Relaxed structures: Fm-3m Rb2S(111) on Fd-3m Si(110)

4 cells of Rb2S(111) on 5 of Si(110), with [10-1] along [001]; the film is strained by +1.6% and −0.5% in the plane and −0.4% along its normal. The learned potential PET-MAD placed the film on the substrate, for up to three pairs of terminations. DFT then relaxed up to 6 Å on each side of the interface, with the rest of the substrate held and the rest of the film rigid, and the same atoms of each slab alone.

The interface (10 H, 40 Rb, 20 S and 120 Si atoms), relaxed in r2SCAN+rVV10:
190
Lattice="0 5.431 0 -19.2015 0 0 0 0 60.48" pbc="T T F"
H -19.193 2.223 7.41
H -15.353 2.223 7.41
H -11.513 2.223 7.41
H -7.673 2.223 7.41
H -3.832 2.223 7.41
H -17.27 4.58 7.41
H -13.43 4.58 7.41
H -9.589 4.58 7.41
H -5.749 4.58 7.41
H -1.909 4.58 7.41
Si -17.274 0.02 8.626
Si -13.434 0.02 8.626
Si -9.593 0.02 8.626
Si -5.753 0.02 8.626
Si -1.913 0.02 8.626
Si -19.193 1.355 8.627
Si -15.353 1.355 8.627
Si -11.513 1.355 8.627
Si -7.672 1.355 8.627
Si -3.832 1.355 8.627
Si -19.196 2.723 10.526
Si -15.355 2.723 10.526
Si -11.515 2.723 10.526
Si -7.675 2.723 10.526
Si -3.834 2.723 10.526
Si -17.275 4.077 10.525
Si -13.434 4.077 10.525
Si -9.594 4.077 10.525
Si -5.754 4.077 10.525
Si -1.913 4.077 10.525
Si -17.279 0.004 12.44
Si -13.439 0.004 12.44
Si -9.598 0.004 12.44
Si -5.758 0.004 12.44
Si -1.918 0.004 12.44
Si -19.198 1.359 12.439
Si -15.357 1.359 12.439
Si -11.517 1.359 12.439
Si -7.677 1.359 12.439
Si -3.836 1.359 12.439
Si -15.361 2.716 14.353
Si -11.521 2.716 14.353
Si -7.681 2.716 14.353
Si -3.84 2.716 14.353
Si 0 2.716 14.353
Si -17.281 4.073 14.353
Si -13.441 4.073 14.353
Si -9.601 4.073 14.353
Si -5.76 4.073 14.353
Si -1.92 4.073 14.353
Si -17.281 0 16.273
Si -13.441 0 16.273
Si -9.601 0 16.273
Si -5.76 0 16.273
Si -1.92 0 16.273
Si -15.361 1.358 16.273
Si -11.521 1.358 16.273
Si -7.681 1.358 16.273
Si -3.84 1.358 16.273
Si 0 1.358 16.273
Si -15.361 2.716 18.194
Si -11.521 2.716 18.194
Si -7.681 2.716 18.194
Si -3.84 2.716 18.194
Si 0 2.716 18.194
Si -17.281 4.073 18.194
Si -13.441 4.073 18.194
Si -9.601 4.073 18.194
Si -5.76 4.073 18.194
Si -1.92 4.073 18.194
Si -17.281 0 20.114
Si -13.441 0 20.114
Si -9.601 0 20.114
Si -5.76 0 20.114
Si -1.92 0 20.114
Si -15.361 1.358 20.114
Si -11.521 1.358 20.114
Si -7.681 1.358 20.114
Si -3.84 1.358 20.114
Si 0 1.358 20.114
Si -15.361 2.716 22.034
Si -11.521 2.716 22.034
Si -7.681 2.716 22.034
Si -3.84 2.716 22.034
Si 0 2.716 22.034
Si -17.281 4.073 22.034
Si -13.441 4.073 22.034
Si -9.601 4.073 22.034
Si -5.76 4.073 22.034
Si -1.92 4.073 22.034
Si -17.281 0 23.954
Si -13.441 0 23.954
Si -9.601 0 23.954
Si -5.76 0 23.954
Si -1.92 0 23.954
Si -15.361 1.358 23.954
Si -11.521 1.358 23.954
Si -7.681 1.358 23.954
Si -3.84 1.358 23.954
Si 0 1.358 23.954
Si -15.359 2.693 25.895
Si -11.513 2.715 25.893
Si -7.676 2.687 25.908
Si -3.843 2.73 25.884
Si -0.005 2.709 25.878
Si -17.279 4.048 25.878
Si -13.438 4.074 25.888
Si -9.591 4.067 25.87
Si -5.766 4.073 25.866
Si -1.923 4.093 25.9
Si -9.614 0.016 27.795
Si -5.736 0.017 27.796
Si -13.409 0.064 27.795
Si -1.957 0.08 27.821
Si -19.154 1.308 27.794
Si -15.408 1.295 27.825
Si -11.498 1.432 27.87
Si -7.679 1.351 27.862
Si -3.868 1.456 27.858
Si -17.293 5.302 27.863
Si -9.571 3.644 29.243
Si -5.698 3.626 29.229
Si -13.302 3.694 29.244
Si -19.046 3.112 29.26
Si -1.997 3.846 29.44
Si -15.439 2.929 29.488
Si -7.631 2.537 29.924
Si -11.462 2.503 30.014
Si -3.824 2.48 30.021
Si -17.234 4.34 30.064
Rb -18.81 1.97 32.632
Rb -13.969 4.88 32.631
Rb -4.472 4.943 32.654
Rb -9.285 2.017 32.939
S -15.61 2.117 33.879
S -1.231 4.765 33.886
S -6.024 2.144 34.048
S -10.85 4.761 34.066
Rb -17.226 4.797 34.929
Rb -12.464 2.075 35.023
Rb -2.84 2.095 34.962
Rb -7.629 4.822 35.046
Rb -15.601 2.092 37.237
Rb -1.198 4.803 37.23
Rb -5.986 2.095 37.306
Rb -10.798 4.801 37.314
S -12.406 2.091 38.365
S -2.805 2.091 38.365
S -17.206 4.806 38.365
S -7.605 4.806 38.365
Rb -18.819 2.088 39.468
Rb -9.218 2.088 39.468
Rb -14.019 4.803 39.468
Rb -4.418 4.803 39.468
Rb -12.398 2.088 41.7
Rb -2.797 2.088 41.7
Rb -17.198 4.803 41.7
Rb -7.597 4.803 41.7
S -18.806 2.091 42.801
S -9.205 2.091 42.801
S -14.006 4.806 42.801
S -4.405 4.806 42.801
Rb -15.619 2.088 43.904
Rb -6.018 2.088 43.904
Rb -10.818 4.803 43.904
Rb -1.218 4.803 43.904
Rb -18.798 2.088 46.135
Rb -9.197 2.088 46.135
Rb -13.998 4.803 46.135
Rb -4.397 4.803 46.135
S -15.606 2.091 47.236
S -6.005 2.091 47.236
S -10.806 4.806 47.236
S -1.205 4.806 47.236
Rb -12.418 2.088 48.339
Rb -2.818 2.088 48.339
Rb -17.219 4.803 48.339
Rb -7.618 4.803 48.339
Rb -15.585 2.091 50.565
Rb -5.985 2.091 50.565
Rb -10.785 4.806 50.565
Rb -1.184 4.806 50.565
S -12.398 2.096 51.709
S -2.797 2.096 51.709
S -17.199 4.812 51.709
S -7.598 4.812 51.709
Rb -18.802 2.093 52.854
Rb -9.202 2.093 52.854
Rb -14.002 4.809 52.854
Rb -4.401 4.809 52.854

The strained slab of Fm-3m Rb2S(111) alone (40 Rb and 20 S atoms), relaxed in r2SCAN+rVV10:
60
Lattice="0 5.431 0 -19.2015 0 0 0 0 33.6" pbc="T T F"
Rb -18.792 2.09 6.803
Rb -9.192 2.09 6.803
Rb -13.992 4.805 6.803
Rb -4.391 4.805 6.803
S -15.593 2.09 7.903
S -5.993 2.09 7.903
S -10.793 4.806 7.903
S -1.192 4.806 7.903
Rb -12.402 2.09 9.034
Rb -2.802 2.09 9.034
Rb -17.203 4.806 9.034
Rb -7.602 4.806 9.034
Rb -15.568 2.09 11.252
Rb -5.967 2.09 11.252
Rb -10.767 4.806 11.252
Rb -1.166 4.806 11.252
S -12.377 2.091 12.357
S -2.776 2.091 12.357
S -17.177 4.807 12.357
S -7.577 4.807 12.357
Rb -18.79 2.088 13.459
Rb -9.19 2.088 13.459
Rb -13.99 4.804 13.459
Rb -4.389 4.804 13.459
Rb -12.369 2.088 15.691
Rb -2.768 2.088 15.691
Rb -17.169 4.804 15.691
Rb -7.569 4.804 15.691
S -18.777 2.091 16.792
S -9.177 2.091 16.792
S -13.977 4.807 16.792
S -4.376 4.807 16.792
Rb -15.59 2.088 17.895
Rb -5.989 2.088 17.895
Rb -10.79 4.804 17.895
Rb -1.189 4.804 17.895
Rb -18.77 2.088 20.127
Rb -9.169 2.088 20.127
Rb -13.969 4.804 20.127
Rb -4.368 4.804 20.127
S -15.577 2.091 21.228
S -5.976 2.091 21.228
S -10.777 4.807 21.228
S -1.176 4.807 21.228
Rb -12.39 2.088 22.331
Rb -2.789 2.088 22.331
Rb -17.19 4.804 22.331
Rb -7.59 4.804 22.331
Rb -15.557 2.091 24.556
Rb -5.956 2.091 24.556
Rb -10.756 4.806 24.556
Rb -1.156 4.806 24.556
S -12.37 2.097 25.701
S -2.769 2.097 25.701
S -17.17 4.812 25.701
S -7.569 4.812 25.701
Rb -18.774 2.093 26.846
Rb -9.173 2.093 26.846
Rb -13.973 4.809 26.846
Rb -4.373 4.809 26.846
